Relaxed surfaces of Al7Sb9 (F-43m)

Miller indices refer to the conventional cell with roughly a = 12.4 Å. A slab's termination, or an adsorbate's site, needn't be the most stable one. Unless it was free, the lattice is the bulk crystal's, which may come from another functional.

A (110) slab (21 Al and 27 Sb atoms), relaxed in r2SCAN+rVV10 with the first 16 atoms held:
48
Lattice="8.8179 0 0 0 12.4704 0 0 0 25.4736" pbc="T T F"
Al 0 0.023 11.549
Sb 4.409 0 11.549
Sb 2.209 4.679 11.549
Sb 6.609 4.679 11.549
Al 0 6.212 11.549
Al 4.409 6.235 11.549
Sb 2.033 10.79 11.549
Sb 6.785 10.79 11.549
Sb 0 7.915 13.582
Al 2.188 3.118 13.737
Al 6.63 3.118 13.737
Sb 4.409 7.791 13.749
Sb 0 1.556 13.758
Al 2.221 9.353 13.77
Al 6.597 9.353 13.77
Sb 4.409 1.68 13.925
Sb 2.178 4.517 6.94
Sb 6.64 4.517 6.94
Sb 0 6.412 6.895
Sb 2.197 10.755 7.003
Sb 6.621 10.755 7.003
Al 4.409 5.753 7.71
Al 0 12.005 7.794
Al 4.409 12 7.788
Sb 4.409 1.793 9.129
Al 2.157 3.244 9.283
Al 6.661 3.244 9.283
Al 2.174 9.345 9.271
Al 6.644 9.345 9.271
Sb 0 1.632 9.4
Sb 0 7.761 9.392
Sb 4.409 7.828 9.378
Sb 2.325 4.609 15.945
Sb 6.493 4.609 15.945
Sb 2.205 10.962 15.888
Sb 6.613 10.962 15.888
Al 0 0.037 15.994
Al 4.409 6.315 16.024
Al 4.409 0.037 16.086
Sb 0 6.438 16.2
Al 2.259 2.505 17.551
Al 6.559 2.505 17.551
Al 2.202 8.961 17.628
Al 6.616 8.961 17.628
Sb 0 1.336 18.327
Sb 4.409 7.654 18.34
Sb 4.409 1.248 18.481
Sb 0 7.991 18.745

A (110) slab (21 Al and 27 Sb atoms), relaxed in r2SCAN+rVV10:
48
Lattice="8.8179 0 0 0 12.4704 0 0 0 27.5391" pbc="T T F"
Sb 0 7.652 7.041
Sb 4.409 7.662 7.052
Al 2.203 8.843 7.822
Al 6.615 8.843 7.822
Sb 4.409 0.395 9.1
Sb 2.221 4.601 9.125
Sb 6.597 4.601 9.125
Al 0 6.098 9.299
Al 4.409 6.146 9.338
Sb 2.245 10.981 9.451
Sb 6.573 10.981 9.451
Al 0 12.255 9.987
Sb 0 7.969 11.335
Al 2.246 3.33 11.413
Al 6.572 3.33 11.413
Sb 4.409 7.806 11.53
Sb 4.409 1.709 11.646
Sb 0 1.801 11.636
Al 2.254 9.393 11.659
Al 6.563 9.393 11.659
Al 0 0.141 13.77
Al 4.409 0.055 13.77
Sb 2.401 4.612 13.77
Sb 6.417 4.612 13.77
Sb 0 6.328 13.77
Al 4.409 6.365 13.77
Sb 2.187 11.026 13.77
Sb 6.631 11.026 13.77
Sb 4.409 1.709 15.893
Sb 0 1.801 15.903
Al 2.254 9.393 15.88
Al 6.563 9.393 15.88
Sb 4.409 7.806 16.009
Al 2.246 3.33 16.126
Al 6.572 3.33 16.126
Sb 0 7.969 16.204
Al 0 12.255 17.552
Sb 2.245 10.981 18.088
Sb 6.573 10.981 18.088
Al 0 6.098 18.24
Al 4.409 6.146 18.201
Sb 4.409 0.395 18.439
Sb 2.221 4.601 18.414
Sb 6.597 4.601 18.414
Al 2.203 8.843 19.717
Al 6.615 8.843 19.717
Sb 0 7.652 20.499
Sb 4.409 7.662 20.487

A (331) slab (28 Al and 36 Sb atoms), relaxed in r2SCAN+rVV10 with the first 25 atoms held:
64
Lattice="8.8179 0 0 4.4089 19.2181 0 0 0 24.6943" pbc="T T F"
Sb 2.209 5.566 10.374
Sb 6.609 5.566 10.374
Sb 8.818 15.17 10.379
Sb 4.409 15.329 10.513
Sb 4.409 1.011 11.447
Al 8.818 1.034 11.442
Al 6.597 10.624 11.463
Al 11.038 10.624 11.463
Sb 8.818 9.182 11.61
Sb 4.409 9.099 11.801
Sb 6.442 18.595 11.832
Sb 11.194 18.595 11.832
Al 2.188 4.548 12.862
Al 6.63 4.548 12.862
Al 4.409 14.139 12.883
Al 8.818 14.161 12.878
Sb 8.818 3.032 13.24
Sb 6.618 12.646 13.234
Sb 11.018 12.646 13.234
Sb 4.409 3.192 13.374
Al 4.409 8.114 14.303
Sb 8.818 8.092 14.308
Al 6.63 17.705 14.324
Al 11.006 17.705 14.324
Sb 4.409 16.262 14.471
Sb 4.409 2.797 7.26
Sb 8.818 7.847 7.312
Sb 4.409 7.812 7.357
Sb 6.824 17.965 7.573
Sb 10.812 17.965 7.573
Al 2.218 9.195 7.853
Al 6.6 9.195 7.853
Al 4.409 18.923 8.013
Sb 4.409 13.531 8.266
Al 4.409 0.398 8.502
Sb 8.818 2.17 8.918
Al 2.399 3.432 8.858
Al 6.419 3.432 8.858
Sb 6.524 11.629 8.939
Sb 11.112 11.629 8.939
Al 8.818 12.857 9.207
Al 8.818 7.059 9.886
Al 6.635 16.736 9.898
Al 11.001 16.736 9.898
Al 4.409 7.114 9.973
Sb 8.818 16.189 14.581
Sb 2.36 6.447 14.69
Sb 6.458 6.447 14.69
Al 8.818 1.778 15.71
Al 6.542 11.451 15.678
Al 11.093 11.451 15.678
Al 4.409 1.715 15.763
Sb 2.19 0.317 16.218
Sb 6.628 0.317 16.218
Sb 4.409 9.919 16.222
Sb 8.818 10.083 16.307
Al 8.818 14.453 16.615
Al 2.198 4.715 16.73
Al 6.62 4.715 16.73
Sb 4.409 15.251 17.161
Sb 6.579 13.402 17.556
Sb 11.057 13.402 17.556
Sb 4.409 3.667 17.674
Sb 8.818 3.684 17.693

A (311) slab (21 Al and 27 Sb atoms), relaxed in r2SCAN+rVV10 with the first 20 atoms held:
48
Lattice="8.8179 0 0 -4.4089 14.6228 0 0 0 25.3764" pbc="T T F"
Sb 4.409 2.555 10.716
Sb 0 2.654 10.9
Sb -2.376 9.918 11.009
Sb 2.376 9.918 11.009
Al 0 0 11.369
Al -2.188 7.297 11.362
Al 2.188 7.297 11.362
Al 0 14.613 11.39
Sb 4.409 6.853 12.743
Sb 0 6.649 12.784
Sb -2.209 13.959 12.776
Sb 2.209 13.959 12.776
Al 0 3.998 13.228
Sb 4.409 3.988 13.249
Al -2.188 11.314 13.256
Al 2.188 11.314 13.256
Sb 4.409 10.531 14.476
Sb 0 10.63 14.66
Sb 2.033 3.272 14.769
Sb 6.785 3.272 14.769
Sb 4.649 9.564 6.938
Sb 2.925 2.103 7.033
Sb 5.88 2.095 7.03
Al 4.454 7.381 8.167
Al -2.004 14.474 8.302
Al 1.983 14.465 8.297
Sb 2.324 5.931 9.011
Sb 6.505 5.88 9.03
Sb 4.399 13.402 8.957
Al -0.009 7.143 9.082
Sb -0.012 13.048 9.235
Sb -0.02 9.8 9.295
Al 4.423 10.61 9.29
Al 2.219 3.249 9.398
Al 6.605 3.215 9.401
Al 6.59 0.49 15.224
Al 2.16 0.588 15.185
Al 4.385 7.904 15.218
Al -0.049 7.962 15.217
Al -1.099 12.488 16.209
Al 1.571 5.123 16.644
Sb 0.023 0.138 16.697
Sb 4.346 0.205 16.716
Al 7.195 5.124 16.655
Sb -2.25 7.632 16.745
Sb 2.179 7.636 16.719
Sb 5.142 11.949 16.873
Sb -0.024 3.496 17.854

A (211) slab (28 Al and 36 Sb atoms), relaxed in r2SCAN+rVV10 with the first 32 atoms held:
64
Lattice="8.8179 0 0 0 21.5993 0 0 0 23.2172" pbc="T T F"
Al 2.188 10.813 9.704
Al 6.63 10.813 9.704
Sb 2.209 13.501 9.692
Sb 6.609 13.501 9.692
Al 2.221 21.586 9.686
Al 6.597 21.586 9.686
Sb 2.033 2.63 9.794
Sb 6.785 2.63 9.794
Sb 4.409 9.83 10.77
Al 4.409 18.013 10.949
Al 0 7.2 10.968
Al 4.409 7.187 10.986
Sb 0 9.894 10.968
Sb 0 17.999 10.968
Sb 4.409 20.701 10.973
Sb 0 20.909 10.968
Al 2.221 3.613 12.25
Al 6.597 3.613 12.25
Sb 2.2 6.302 12.238
Sb 6.618 6.302 12.238
Al 2.188 14.386 12.231
Al 6.63 14.386 12.231
Sb 2.376 17.03 12.339
Sb 6.442 17.03 12.339
Sb 0 2.63 13.315
Al 4.409 0 13.513
Sb 4.409 2.695 13.513
Al 0 10.813 13.494
Sb 4.409 10.8 13.513
Sb 0 13.501 13.518
Sb 4.409 13.709 13.513
Al 0 21.586 13.532
Sb 0.09 16.337 6.757
Sb 2.922 9.959 7.206
Sb 5.891 9.962 7.205
Sb 7.391 20.441 7.316
Sb 1.472 20.486 7.319
Al 0.004 3.304 7.905
Al 2.251 7.517 7.886
Al 6.559 7.517 7.879
Al 1.93 17.957 7.868
Sb 4.415 3.223 8.247
Sb 4.579 17.286 8.331
Al 7.474 18 8.325
Sb 8.812 6.22 8.405
Sb 4.406 6.081 8.467
Al 0.02 14.647 8.703
Al 4.406 14.782 8.992
Al 6.564 7.222 14.767
Al 2.219 7.397 14.755
Al 6.63 18.293 14.783
Al 2.151 18.309 14.919
Sb 2.213 20.948 14.869
Sb 6.602 20.934 14.86
Sb 6.713 9.962 14.98
Sb 2.11 10.074 14.991
Al 3.313 4.378 15.263
Al 0.819 15.302 15.317
Al 3.378 15.372 15.41
Sb 0.712 3.793 15.873
Sb 0.034 6.546 16.064
Sb 4.35 6.57 16.177
Sb 4.445 17.549 16.177
Sb 8.735 17.501 16.238
